Relaxed crystal structures

Lu4Zr3O12 (R3), relaxed in r2SCAN:
{"group": "R3", "cell": {"a": 9.663, "c": 8.891}, "sites": [["Lu", "3a", 0, 0, 0], ["Lu", "9b", 0.1203, 0.413, 0.0159], ["Zr", "9b", 0.8769, 0.5935, 0.9835], ["O", "9b", 0.222, 0.0436, 0.1059], ["O", "9b", 0.7903, 0.9759, 0.883], ["O", "9b", 0.1645, 0.465, 0.2769], ["O", "9b", 0.8584, 0.5576, 0.7284]]}

Lu2ZrO5 (C2/m), relaxed in r2SCAN:
{"group": "C2/m", "cell": {"a": 16.016, "b": 3.576, "c": 7.414, "beta": 101.85}, "sites": [["Lu", "2a", 0, 0, 0], ["Lu", "2c", 0, 0, 0.5], ["Lu", "4i", 0.1816, 0.5, 0.3327], ["Zr", "4i", 0.1623, 0.5, 0.8344], ["O", "4i", 0.0683, 0, 0.7811], ["O", "4i", 0.0907, 0.5, 0.0706], ["O", "4i", 0.0868, 0.5, 0.5002], ["O", "4i", 0.2491, 0, 0.3569], ["O", "4i", 0.2297, 0, 0.8857]]}

Lu2O3 (P-4m2), relaxed in r2SCAN:
{"group": "P-4m2", "cell": {"a": 3.686, "c": 5.386}, "sites": [["Lu", "2g", 0, 0.5, 0.2885], ["O", "1a", 0, 0, 0], ["O", "1c", 0.5, 0.5, 0.5], ["O", "1d", 0, 0, 0.5]]}

Lu2Sc2Zr3O12 (P1), relaxed in r2SCAN:
{"group": "P1", "cell": {"a": 6.297, "b": 6.204, "c": 6.237, "alpha": 99.49, "beta": 99.89, "gamma": 100.08}, "sites": [["Lu", "1a", 0, 0, 0], ["Lu", "1a", 0.1236, 0.2991, 0.5959], ["Sc", "1a", 0.5882, 0.1228, 0.3027], ["Sc", "1a", 0.314, 0.5922, 0.1309], ["Zr", "1a", 0.8495, 0.6917, 0.3794], ["Zr", "1a", 0.382, 0.849, 0.6844], ["Zr", "1a", 0.6869, 0.3819, 0.8491], ["O", "1a", 0.326, 0.9126, 0.065], ["O", "1a", 0.0648, 0.335, 0.9328], ["O", "1a", 0.9013, 0.058, 0.3186], ["O", "1a", 0.6694, 0.0554, 0.8834], ["O", "1a", 0.8792, 0.6699, 0.0557], ["O", "1a", 0.0631, 0.9058, 0.6659], ["O", "1a", 0.4265, 0.5648, 0.8062], ["O", "1a", 0.8042, 0.4315, 0.5678], ["O", "1a", 0.5648, 0.8, 0.425], ["O", "1a", 0.5666, 0.4041, 0.1642], ["O", "1a", 0.1641, 0.5797, 0.4069], ["O", "1a", 0.4161, 0.1619, 0.562]]}

LuScZrO5 (Cc), relaxed in r2SCAN:
{"group": "Cc", "cell": {"a": 10.802, "b": 5.549, "c": 7.496, "beta": 110.73}, "sites": [["Lu", "4a", 0, -0.0035, 0], ["Zr", "4a", 0.8646, 0.5013, 0.2746], ["Sc", "4a", 0.1325, 0.5027, 0.2205], ["O", "4a", 0.9964, 0.7832, 0.2487], ["O", "4a", 0.1904, 0.1662, 0.1625], ["O", "4a", 0.8076, 0.17, 0.3344], ["O", "4a", 0.9154, 0.3504, 1.0513], ["O", "4a", 0.0749, 0.3512, 0.4397]]}

Lu4Hf3O12 (R3), relaxed in r2SCAN:
{"group": "R3", "cell": {"a": 9.632, "c": 8.854}, "sites": [["Lu", "3a", 0, 0, 0], ["Lu", "9b", 0.1205, 0.413, 0.0174], ["Hf", "9b", 0.8766, 0.5927, 0.9856], ["O", "9b", 0.2233, 0.0449, 0.1068], ["O", "9b", 0.7898, 0.9763, 0.8842], ["O", "9b", 0.1665, 0.4669, 0.2796], ["O", "9b", 0.8592, 0.5586, 0.7304]]}

Lu2In2Zr3O12 (P1), relaxed in r2SCAN:
{"group": "P1", "cell": {"a": 6.341, "b": 6.242, "c": 6.322, "alpha": 99.28, "beta": 100.19, "gamma": 99.95}, "sites": [["Lu", "1a", 0, 0, 0], ["Lu", "1a", 0.1293, 0.3041, 0.6009], ["In", "1a", 0.5914, 0.1262, 0.3084], ["In", "1a", 0.3179, 0.5921, 0.1377], ["Zr", "1a", 0.8587, 0.6989, 0.3858], ["Zr", "1a", 0.388, 0.8549, 0.693], ["Zr", "1a", 0.6962, 0.3884, 0.8524], ["O", "1a", 0.3293, 0.9169, 0.0603], ["O", "1a", 0.0651, 0.3357, 0.934], ["O", "1a", 0.9139, 0.0641, 0.3216], ["O", "1a", 0.6761, 0.0604, 0.8789], ["O", "1a", 0.8816, 0.6751, 0.0628], ["O", "1a", 0.0697, 0.9118, 0.6706], ["O", "1a", 0.4346, 0.5685, 0.8065], ["O", "1a", 0.8145, 0.4463, 0.5793], ["O", "1a", 0.5738, 0.8026, 0.4367], ["O", "1a", 0.5813, 0.4081, 0.1676], ["O", "1a", 0.1681, 0.5864, 0.4163], ["O", "1a", 0.418, 0.1674, 0.5705]]}

Lu2Zr5O13 (P1), relaxed in r2SCAN:
{"group": "P1", "cell": {"a": 6.332, "b": 6.199, "c": 6.429, "alpha": 99.2, "beta": 101.39, "gamma": 100.38}, "sites": [["Lu", "1a", 0.988, 0.988, 0.988], ["Lu", "1a", 0.1635, 0.2908, 0.6064], ["Zr", "1a", 0.6176, 0.1455, 0.2818], ["Zr", "1a", 0.2951, 0.6039, 0.1365], ["Zr", "1a", 0.8805, 0.7145, 0.4321], ["Zr", "1a", 0.4519, 0.8568, 0.6721], ["Zr", "1a", 0.7224, 0.4292, 0.8336], ["O", "1a", 0.3118, 0.9318, 0.1077], ["O", "1a", 0.0624, 0.328, 0.9214], ["O", "1a", 0.9318, 0.0633, 0.3159], ["O", "1a", 0.6582, 0.1095, 0.9452], ["O", "1a", 0.9231, 0.6518, 0.1103], ["O", "1a", 0.133, 0.9336, 0.6742], ["O", "1a", 0.4224, 0.5762, 0.844], ["O", "1a", 0.8501, 0.4069, 0.5512], ["O", "1a", 0.5838, 0.8361, 0.3925], ["O", "1a", 0.5455, 0.4343, 0.2117], ["O", "1a", 0.2142, 0.5889, 0.4358], ["O", "1a", 0.4736, 0.1884, 0.5721], ["O", "1a", 0.7552, 0.7442, 0.7296]]}

Lu2MgZr4O12 (P1), relaxed in r2SCAN:
{"group": "P1", "cell": {"a": 6.282, "b": 6.226, "c": 6.218, "alpha": 99.43, "beta": 99.69, "gamma": 99.95}, "sites": [["Lu", "1a", 0, 0, 0], ["Lu", "1a", 0.1308, 0.3051, 0.6042], ["Zr", "1a", 0.5883, 0.1169, 0.2938], ["Mg", "1a", 0.3063, 0.5811, 0.1321], ["Zr", "1a", 0.8559, 0.6874, 0.3851], ["Zr", "1a", 0.3852, 0.8408, 0.6861], ["Zr", "1a", 0.6917, 0.3831, 0.8569], ["O", "1a", 0.3191, 0.9102, 0.0855], ["O", "1a", 0.0502, 0.3341, 0.9325], ["O", "1a", 0.9067, 0.0643, 0.324], ["O", "1a", 0.6589, 0.0584, 0.9133], ["O", "1a", 0.8645, 0.6755, 0.0581], ["O", "1a", 0.0697, 0.9076, 0.6703], ["O", "1a", 0.4272, 0.5635, 0.8102], ["O", "1a", 0.8054, 0.4269, 0.5679], ["O", "1a", 0.5832, 0.8103, 0.4471], ["O", "1a", 0.5658, 0.4025, 0.1734], ["O", "1a", 0.1686, 0.5824, 0.4117], ["O", "1a", 0.4242, 0.1625, 0.5642]]}
